Relaxed structures from a DFT study of the aqueous cleavage of the Ga-O bond of [Ga(OH)3-OSi(OH)3]⁻ (a cluster model of a silicate of Ga) by H3PO4; 3 further explicit waters

They can include metastable forms and fragments. Learned potentials proposed many of the starting structures.

The reactants' complex (1 Ga, 15 H, 14 O, 1 P and 1 Si atoms, charge -1, singlet), relaxed in B3LYP-D4 in a continuum of water:
32
pbc="F F F"
O -2.508 2.046 -0.603
Si -1.837 0.809 0.234
O -0.655 1.361 1.256
O -3.047 0.217 1.167
O -1.223 -0.302 -0.76
Ga -0.124 -1.76 -0.714
O 1.217 -1.608 0.683
O 0.872 -1.64 -2.267
O -1.136 -3.229 -0.253
O 1.958 0.741 -2.295
P 2.424 1.316 -0.888
O 2.916 0.196 -0.007
O 1.377 2.225 -0.297
O 3.635 2.291 -1.292
O -2.275 -2.282 2.036
O -0.016 -0.857 2.871
O -0.509 3.453 -1.793
H -1.86 2.627 -1.079
H 0.165 1.664 0.783
H -2.895 -0.692 1.521
H 0.815 -1.363 1.578
H 1.531 -2.345 -2.357
H -1.921 -2.757 1.237
H -0.602 -4.03 -0.141
H 1.915 -0.899 0.456
H 1.568 -0.197 -2.286
H -0.243 0.02 2.486
H -2.855 -2.906 2.496
H 4.401 1.834 -1.679
H -0.835 -1.392 2.761
H -0.505 4.396 -1.571
H 0.251 3.064 -1.286

The products' complex (1 Ga, 15 H, 14 O, 1 P and 1 Si atoms, charge -1, singlet), relaxed in B3LYP-D4 in a continuum of water:
32
pbc="F F F"
O 1.987 0.899 -1.963
Si 0.56 1.46 -2.508
O 0.839 1.829 -4.081
O -0.57 0.266 -2.391
O 0.047 2.792 -1.718
Ga -1.207 -1.113 0.88
O -0.672 -2.274 2.2
O -2.987 -0.901 0.484
O -0.315 -1.762 -0.716
O 1.893 0.536 0.67
P 0.777 1.325 1.341
O 1.034 1.354 2.917
O 0.655 2.756 0.879
O -0.603 0.611 1.138
O -3.054 0.753 -1.652
O 1.081 -1.107 3.875
O 2.116 -2.042 0.11
H 2.034 0.747 -0.975
H 0.079 1.978 -4.663
H -1.512 0.515 -2.145
H 0.236 2.842 -0.735
H -3.444 -1.74 0.325
H -0.336 -1.053 -1.428
H 0.662 -1.96 -0.511
H 1.09 0.43 3.316
H 1.939 -1.533 3.729
H -3.167 1.654 -1.311
H 2.116 -1.085 0.396
H -3.108 0.164 -0.851
H 0.446 -1.582 3.27
H -1.421 -2.651 2.686
H 2.806 -2.111 -0.566

An intermediate (1 Ga, 15 H, 14 O, 1 P and 1 Si atoms, charge -1, singlet), relaxed in B3LYP-D4 in a continuum of water:
32
pbc="F F F"
O 2.928 0.658 -0.271
Si 2.413 -0.654 -1.104
O 3.423 -0.687 -2.398
O 2.603 -2.055 -0.257
O 0.848 -0.493 -1.509
Ga -0.652 -1.089 -0.576
O -0.001 -2.392 0.579
O -2.095 -1.467 -1.649
O 0.779 -1.034 2.866
O 0.923 1.322 1.381
P -0.499 1.614 0.99
O -1.342 2.154 2.206
O -0.624 2.786 -0.045
O -1.245 0.38 0.434
O -2.565 0.763 -3.136
O -1.281 0.313 4.069
O -0.175 1.91 -2.413
H 2.244 0.999 0.361
H 3.43 -1.484 -2.947
H 1.762 -2.394 0.135
H 0.313 1.081 -2.189
H -1.955 -2.256 -2.194
H 0.455 -1.626 2.146
H 0.998 -0.207 2.381
H -1.345 1.504 2.987
H -0.553 -0.264 3.714
H -3.328 1.21 -2.739
H -0.444 2.488 -1.018
H -2.457 -0.074 -2.613
H -0.969 0.617 4.935
H -0.536 -3.2 0.603
H -1.055 1.579 -2.728

An intermediate (1 Ga, 15 H, 14 O, 1 P and 1 Si atoms, charge -1, singlet), relaxed in B3LYP-D4 in a continuum of water:
32
pbc="F F F"
O 2.159 0.619 -3.682
Si 1.801 0.3 -2.12
O 2.644 -0.992 -1.604
O 2.096 1.691 -1.339
O 0.198 -0.111 -1.908
Ga -0.712 -1.188 -0.279
O 0.974 -1.838 0.216
O -1.817 -2.145 -1.394
O -1.638 -2.035 1.405
O 0.689 1.858 0.86
P -0.832 1.837 0.784
O -1.421 2.034 2.27
O -1.438 2.913 -0.082
O -1.357 0.432 0.363
O 1.651 -0.208 2.327
O -0.81 -0.407 3.387
O -1.394 1.846 -2.574
H 2.183 -0.118 -4.309
H 2.154 -1.476 -0.876
H 1.581 1.813 -0.481
H -0.463 0.603 -2.205
H -1.573 -1.995 -2.319
H -1.394 -2.957 1.586
H -1.388 -1.514 2.219
H -1.265 1.224 2.822
H -0.846 -0.637 4.327
H 1.394 0.62 1.848
H -2.288 1.555 -2.809
H 1.518 -0.892 1.628
H 0.158 -0.379 3.136
H 0.921 -2.762 0.5
H -1.487 2.307 -1.695
